Relaxed surfaces of Lu2V2O7 (Fd-3m)

Miller indices refer to the conventional cell with roughly a = 9.9 Å. A slab's termination, or an adsorbate's site, needn't be the most stable one. Unless it was free, the lattice is the bulk crystal's, which may come from another functional.

A (110) slab with CH3 added as an adsorbate (CH3Lu12O42V12, net moment 13 μB), relaxed in r2SCAN+U with the first 16 atoms held:
70
Lattice="7.0034 0 0 0 9.9044 0 0 0 26.3447" pbc="T T F"
O 0.263 8.364 6.285
O 3.281 8.436 6.36
V 1.771 7.594 6.698
Lu 5.252 7.143 6.831
O 0.272 5.915 6.964
O 3.209 5.956 6.966
O 5.251 1.508 8.445
O 5.273 8.561 8.351
Lu 3.537 0.061 8.539
O 1.756 1.149 8.451
O 1.754 4.167 8.505
V 0.107 5.033 8.472
V 3.38 5.033 8.472
O 5.247 5.755 8.495
O 1.731 8.172 8.453
Lu 6.973 0.075 8.572
O 3.846 3.67 9.734
O 6.687 3.67 9.767
O 0.295 6.179 9.876
V 5.246 2.409 10.028
Lu 1.799 2.527 10.011
O 3.214 6.146 9.961
Lu 5.254 7.411 10.186
V 1.783 7.469 10.246
O 0.234 8.687 10.43
O 3.238 8.654 10.433
O 3.756 1.273 10.474
O 6.78 1.276 10.492
Lu 6.959 4.76 11.736
V 6.926 0.007 11.88
O 1.77 0.519 11.927
O 5.249 3.259 11.883
O 1.794 3.648 11.919
Lu 3.634 4.773 11.87
O 1.575 6.701 11.92
O 5.202 9.135 11.887
V 3.449 0.095 11.957
O 5.332 6.157 11.967
O 6.783 1.359 13.316
O 0.199 8.747 13.342
O 3.781 1.324 13.396
O 3.32 8.704 13.491
Lu 5.276 7.517 13.643
V 1.77 7.558 13.619
O 3.214 6.188 13.783
V 5.259 2.438 13.874
Lu 1.792 2.673 13.928
O 6.71 3.802 13.989
O 3.809 3.746 14.081
O 0.337 6.407 14.304
Lu 0.054 0.116 15.119
V 3.367 5.218 15.215
V 6.989 5.066 15.321
Lu 3.522 0.036 15.358
O 5.326 1.584 15.43
O 5.157 5.891 15.385
O 1.789 1.253 15.484
O 1.723 4.32 15.462
O 1.736 8.427 15.467
O 5.387 8.647 15.529
O 3.066 6.218 16.842
Lu 5.215 7.249 17.076
V 1.999 7.732 17.139
O 6.616 5.096 17.175
O 3.46 8.724 17.478
O 0.344 7.771 17.706
H 1.158 3.851 17.759
C 0.392 4.495 18.193
H 6.744 3.893 18.833
H 0.879 5.264 18.8

A (110) slab with CH3 added as an adsorbate (CH3Lu12O42V12, net moment 13 μB), relaxed in r2SCAN+U with the first 16 atoms held:
70
Lattice="7.0034 0 0 0 9.9044 0 0 0 26.3447" pbc="T T F"
O 0.263 8.364 6.285
O 3.281 8.436 6.36
V 1.771 7.594 6.698
Lu 5.252 7.143 6.831
O 0.272 5.915 6.964
O 3.209 5.956 6.966
O 5.251 1.508 8.445
O 5.273 8.561 8.351
Lu 3.537 0.061 8.539
O 1.756 1.149 8.451
O 1.754 4.167 8.505
V 0.107 5.033 8.472
V 3.38 5.033 8.472
O 5.247 5.755 8.495
O 1.731 8.172 8.453
Lu 6.973 0.075 8.572
O 6.663 3.664 9.733
O 3.818 3.674 9.768
O 3.202 6.177 9.878
V 5.259 2.41 10.027
Lu 1.72 2.526 10.012
O 0.28 6.151 9.96
Lu 5.255 7.412 10.187
V 1.719 7.465 10.245
O 3.272 8.687 10.414
O 3.727 1.275 10.49
O 6.749 1.27 10.474
O 0.271 8.657 10.458
Lu 3.551 4.759 11.74
V 3.581 0.009 11.871
O 1.735 0.542 11.931
O 5.256 3.259 11.88
O 1.711 3.652 11.919
Lu 6.876 4.777 11.868
O 1.915 6.701 11.919
O 5.302 9.136 11.893
V 0.059 0.094 11.966
O 5.174 6.158 11.967
O 3.732 1.353 13.313
O 3.296 8.748 13.338
O 6.733 1.326 13.402
O 0.188 8.712 13.493
Lu 5.233 7.522 13.638
V 1.735 7.556 13.623
O 0.278 6.202 13.789
V 5.254 2.435 13.872
Lu 1.702 2.66 13.92
O 3.799 3.79 13.993
O 6.695 3.752 14.064
O 3.17 6.4 14.28
Lu 3.45 0.114 15.116
V 0.134 5.217 15.214
V 3.516 5.059 15.308
Lu 6.987 0.031 15.372
O 5.186 1.579 15.43
O 1.773 4.315 15.445
O 5.343 5.876 15.393
O 1.716 1.253 15.491
O 1.77 8.42 15.472
O 5.115 8.639 15.529
O 0.439 6.206 16.848
Lu 5.272 7.239 17.074
V 1.498 7.724 17.142
O 3.852 5.103 17.164
O 0.037 8.718 17.474
O 3.154 7.77 17.704
H 2.312 3.853 17.767
C 3.078 4.504 18.19
H 3.732 3.912 18.836
H 2.59 5.278 18.788

A (110) slab with CH3 added as an adsorbate (CH3Lu12O42V12, net moment 13 μB), relaxed in r2SCAN+U with the first 16 atoms held:
70
Lattice="7.0034 0 0 0 9.9044 0 0 0 26.3447" pbc="T T F"
O 0.263 8.364 6.285
O 3.281 8.436 6.36
V 1.771 7.594 6.698
Lu 5.252 7.143 6.831
O 0.272 5.915 6.964
O 3.209 5.956 6.966
O 5.251 1.508 8.445
O 5.273 8.561 8.351
Lu 3.537 0.061 8.539
O 1.756 1.149 8.451
O 1.754 4.167 8.505
V 0.107 5.033 8.472
V 3.38 5.033 8.472
O 5.247 5.755 8.495
O 1.731 8.172 8.453
Lu 6.973 0.075 8.572
O 6.667 3.67 9.746
O 3.821 3.672 9.795
O 0.343 6.186 9.883
O 3.177 6.165 9.891
V 5.259 2.414 10.034
Lu 1.727 2.532 10.032
Lu 5.286 7.348 10.141
V 1.767 7.478 10.166
O 0.272 8.64 10.44
O 3.767 1.229 10.48
O 6.747 1.253 10.452
O 3.234 8.626 10.455
V 0.087 0.06 11.907
O 1.746 0.608 11.86
O 5.272 3.188 11.927
Lu 3.606 4.676 11.928
O 5.256 6.083 11.877
O 5.274 9.109 11.898
V 3.56 0.059 11.954
O 1.746 3.584 11.98
O 1.781 6.569 11.978
Lu 6.915 4.699 12.083
O 3.752 1.206 13.349
O 0.301 8.62 13.323
O 6.75 1.223 13.391
O 3.212 8.622 13.363
V 1.731 7.388 13.532
Lu 5.261 7.528 13.452
V 5.287 2.339 13.945
Lu 1.761 2.568 13.991
O 0.177 6.175 13.978
O 3.361 6.182 14.005
O 6.72 3.637 14.114
O 3.816 3.654 14.054
Lu 0.008 9.813 15.261
O 5.213 1.384 15.445
V 3.441 5.039 15.376
O 1.695 8.163 15.351
O 5.256 8.387 15.407
Lu 3.436 9.737 15.361
O 1.751 1.077 15.472
V 0.079 5.095 15.482
O 1.816 4.22 15.571
O 5.246 5.309 15.974
O 3.127 6.203 16.865
V 1.808 7.535 17.045
O 0.336 6.445 17.098
Lu 5.137 7.207 17.088
O 3.241 8.644 17.423
O 0.138 9.003 17.419
H 1.185 0.653 18.326
C 0.304 0.024 18.485
H 6.429 0.673 18.577
H 0.435 9.4 19.438

A (110) slab with CH3 added as an adsorbate (CH3Lu12O42V12, net moment 13 μB), relaxed in r2SCAN+U with the first 16 atoms held:
70
Lattice="7.0034 0 0 0 9.9044 0 0 0 26.3447" pbc="T T F"
O 0.263 8.364 6.285
O 3.281 8.436 6.36
V 1.771 7.594 6.698
Lu 5.252 7.143 6.831
O 0.272 5.915 6.964
O 3.209 5.956 6.966
O 5.251 1.508 8.445
O 5.273 8.561 8.351
Lu 3.537 0.061 8.539
O 1.756 1.149 8.451
O 1.754 4.167 8.505
V 0.107 5.033 8.472
V 3.38 5.033 8.472
O 5.247 5.755 8.495
O 1.731 8.172 8.453
Lu 6.973 0.075 8.572
O 3.832 3.684 9.789
O 6.678 3.681 9.781
O 0.286 6.165 9.91
O 3.193 6.167 9.909
V 5.252 2.416 10.022
Lu 1.767 2.506 10.045
Lu 5.238 7.38 10.141
V 1.734 7.445 10.237
O 3.253 8.67 10.443
O 3.753 1.273 10.459
O 6.747 1.274 10.46
O 0.261 8.675 10.459
Lu 6.913 4.74 11.813
V 0.043 0.087 11.922
V 3.499 0.066 11.89
O 1.752 0.681 11.87
O 5.262 3.235 11.92
Lu 3.603 4.731 11.902
O 5.267 6.145 11.916
O 5.264 9.175 11.894
O 1.745 3.64 11.955
O 1.721 6.619 11.958
O 3.235 8.697 13.335
O 3.768 1.256 13.367
O 6.756 1.297 13.385
O 0.27 8.708 13.382
Lu 5.25 7.63 13.454
V 1.754 7.475 13.602
V 5.258 2.395 13.927
Lu 1.692 2.634 13.955
O 3.779 3.678 14.049
O 3.391 6.237 13.978
O 6.691 3.733 14.124
O 0.121 6.31 14.101
Lu 3.462 0.004 15.196
V 3.442 5.103 15.307
Lu 0.019 9.862 15.3
O 5.241 1.454 15.447
V 0.054 5.181 15.383
O 1.78 8.293 15.423
O 1.737 1.166 15.483
O 1.748 4.319 15.479
O 5.183 8.459 15.455
O 5.251 5.303 15.956
O 3.139 6.201 16.796
O 0.326 6.355 16.969
Lu 5.149 7.18 17.082
V 1.833 7.568 17.094
O 0.123 8.91 17.464
O 3.158 8.469 17.766
H 1.089 0.595 18.404
C 0.242 9.823 18.553
H 6.331 0.516 18.651
H 0.402 9.289 19.498

A (110) slab with CH3 added as an adsorbate (CH3Lu12O42V12, net moment 13 μB), relaxed in r2SCAN+U with the first 16 atoms held:
70
Lattice="7.0034 0 0 0 9.9044 0 0 0 26.3447" pbc="T T F"
O 0.263 8.364 6.285
O 3.281 8.436 6.36
V 1.771 7.594 6.698
Lu 5.252 7.143 6.831
O 0.272 5.915 6.964
O 3.209 5.956 6.966
O 5.251 1.508 8.445
O 5.273 8.561 8.351
Lu 3.537 0.061 8.539
O 1.756 1.149 8.451
O 1.754 4.167 8.505
V 0.107 5.033 8.472
V 3.38 5.033 8.472
O 5.247 5.755 8.495
O 1.731 8.172 8.453
Lu 6.973 0.075 8.572
O 3.828 3.682 9.776
O 6.668 3.668 9.75
O 3.182 6.156 9.903
V 5.256 2.396 10.024
Lu 1.73 2.507 10.026
O 0.312 6.138 9.968
Lu 5.259 7.411 10.196
V 1.759 7.491 10.217
O 3.261 8.67 10.394
O 3.741 1.288 10.46
O 6.748 1.258 10.472
O 0.251 8.63 10.468
Lu 3.572 4.718 11.754
V 0.015 0.043 11.95
V 3.508 0.045 11.883
O 1.749 0.553 11.905
O 5.267 3.241 11.905
O 1.716 3.641 11.944
Lu 6.877 4.753 11.851
O 5.242 9.104 11.948
O 5.18 6.141 11.97
O 1.917 6.726 11.987
O 3.732 1.332 13.372
O 6.745 1.299 13.437
O 3.208 8.716 13.383
O 0.213 8.669 13.489
Lu 5.182 7.503 13.64
V 1.721 7.556 13.585
O 0.298 6.182 13.807
V 5.256 2.404 13.902
Lu 1.697 2.636 13.939
O 3.804 3.779 14.012
O 6.691 3.733 14.113
O 3.145 6.389 14.289
Lu 3.436 0.09 15.156
V 0.124 5.203 15.236
V 3.508 5.043 15.32
Lu 6.974 0.028 15.371
O 5.331 5.877 15.387
O 1.709 1.231 15.526
O 5.19 1.555 15.466
O 1.781 4.304 15.463
O 1.72 8.377 15.472
O 5.117 8.626 15.526
O 0.409 6.177 16.871
Lu 5.259 7.228 17.081
V 1.474 7.706 17.148
O 3.85 5.105 17.177
O 0.024 8.695 17.497
O 3.133 7.775 17.706
H 2.267 3.927 17.82
C 3.071 4.544 18.222
H 2.632 5.344 18.827
H 3.716 3.928 18.856

A (110) slab with CH3 added as an adsorbate (CH3Lu12O42V12, net moment 13 μB), relaxed in r2SCAN+U with the first 16 atoms held:
70
Lattice="7.0034 0 0 0 9.9044 0 0 0 26.3447" pbc="T T F"
O 0.263 8.364 6.285
O 3.281 8.436 6.36
V 1.771 7.594 6.698
Lu 5.252 7.143 6.831
O 0.272 5.915 6.964
O 3.209 5.956 6.966
O 5.251 1.508 8.445
O 5.273 8.561 8.351
Lu 3.537 0.061 8.539
O 1.756 1.149 8.451
O 1.754 4.167 8.505
V 0.107 5.033 8.472
V 3.38 5.033 8.472
O 5.247 5.755 8.495
O 1.731 8.172 8.453
Lu 6.973 0.075 8.572
O 3.83 3.688 9.794
O 6.676 3.684 9.78
O 0.282 6.167 9.91
O 3.182 6.181 9.89
V 5.257 2.418 10.029
Lu 1.761 2.512 10.04
Lu 5.216 7.369 10.137
V 1.713 7.465 10.246
O 3.25 8.66 10.449
O 3.751 1.265 10.467
O 6.745 1.272 10.457
O 0.291 8.661 10.454
Lu 6.932 4.771 11.819
V 0.075 0.11 11.94
V 3.546 0.051 11.896
O 1.748 0.638 11.858
O 5.268 3.24 11.925
Lu 3.589 4.737 11.912
O 5.255 6.145 11.913
O 1.723 6.573 11.946
O 5.301 9.168 11.864
O 1.739 3.62 11.957
O 3.761 1.276 13.341
O 3.268 8.707 13.311
O 6.766 1.311 13.393
O 0.263 8.705 13.397
Lu 5.255 7.632 13.452
V 1.743 7.473 13.622
V 5.265 2.414 13.912
Lu 1.688 2.655 13.971
O 3.776 3.692 14.049
O 3.385 6.248 13.986
O 6.689 3.736 14.137
O 0.109 6.296 14.087
Lu 3.471 0.026 15.163
V 3.439 5.112 15.314
Lu 0.022 9.871 15.306
O 5.236 1.459 15.431
V 0.051 5.19 15.388
O 1.822 8.315 15.429
O 1.742 1.176 15.482
O 1.746 4.328 15.493
O 5.176 8.468 15.458
O 5.251 5.314 15.958
O 3.14 6.211 16.795
O 0.324 6.374 16.963
Lu 5.143 7.188 17.087
V 1.834 7.579 17.102
O 0.124 8.923 17.458
O 3.141 8.443 17.83
H 1.103 0.573 18.438
C 0.223 9.838 18.546
H 6.336 0.57 18.593
H 0.309 9.307 19.501

A (110) slab with CH3 added as an adsorbate (CH3Lu12O42V12, net moment 13 μB), relaxed in r2SCAN+U with the first 16 atoms held:
70
Lattice="7.0034 0 0 0 9.9044 0 0 0 26.3447" pbc="T T F"
O 0.263 8.364 6.285
O 3.281 8.436 6.36
V 1.771 7.594 6.698
Lu 5.252 7.143 6.831
O 0.272 5.915 6.964
O 3.209 5.956 6.966
O 5.251 1.508 8.445
O 5.273 8.561 8.351
Lu 3.537 0.061 8.539
O 1.756 1.149 8.451
O 1.754 4.167 8.505
V 0.107 5.033 8.472
V 3.38 5.033 8.472
O 5.247 5.755 8.495
O 1.731 8.172 8.453
Lu 6.973 0.075 8.572
O 3.829 3.671 9.785
O 6.677 3.666 9.782
O 0.301 6.138 9.935
O 3.195 6.133 9.945
V 5.25 2.411 10.025
Lu 1.763 2.512 10.028
Lu 5.249 7.355 10.133
V 1.752 7.443 10.237
O 3.743 1.269 10.466
O 6.762 1.269 10.469
O 0.226 8.675 10.476
O 3.279 8.672 10.451
Lu 6.908 4.688 11.84
V 0.018 0.059 11.89
V 3.466 0.068 11.883
O 1.751 0.703 11.932
O 5.255 3.193 11.913
Lu 3.605 4.69 11.867
O 5.262 6.106 11.913
O 5.241 9.175 11.949
O 1.752 3.6 11.959
O 1.727 6.488 12.082
O 0.3 8.648 13.332
O 3.188 8.643 13.34
O 3.771 1.206 13.426
O 6.733 1.233 13.401
Lu 5.247 7.592 13.434
V 1.754 7.441 13.544
Lu 1.73 2.548 13.93
V 5.247 2.325 13.969
O 3.413 6.227 14.047
O 3.793 3.64 14.077
O 6.705 3.68 14.114
O 0.107 6.271 14.109
V 3.465 5.063 15.324
Lu 0.012 9.815 15.269
Lu 3.454 9.812 15.292
V 0.076 5.111 15.368
O 1.727 8.171 15.367
O 5.224 8.399 15.42
O 1.734 1.093 15.487
O 5.251 1.391 15.492
O 1.76 4.27 15.482
O 5.274 5.252 15.971
O 3.167 6.145 16.875
O 0.364 6.311 16.961
V 1.863 7.505 17.045
Lu 5.203 7.142 17.058
O 0.128 8.848 17.439
O 3.198 8.576 17.505
H 1.09 0.528 18.389
C 0.237 9.762 18.527
H 6.332 0.464 18.61
H 0.379 9.231 19.476
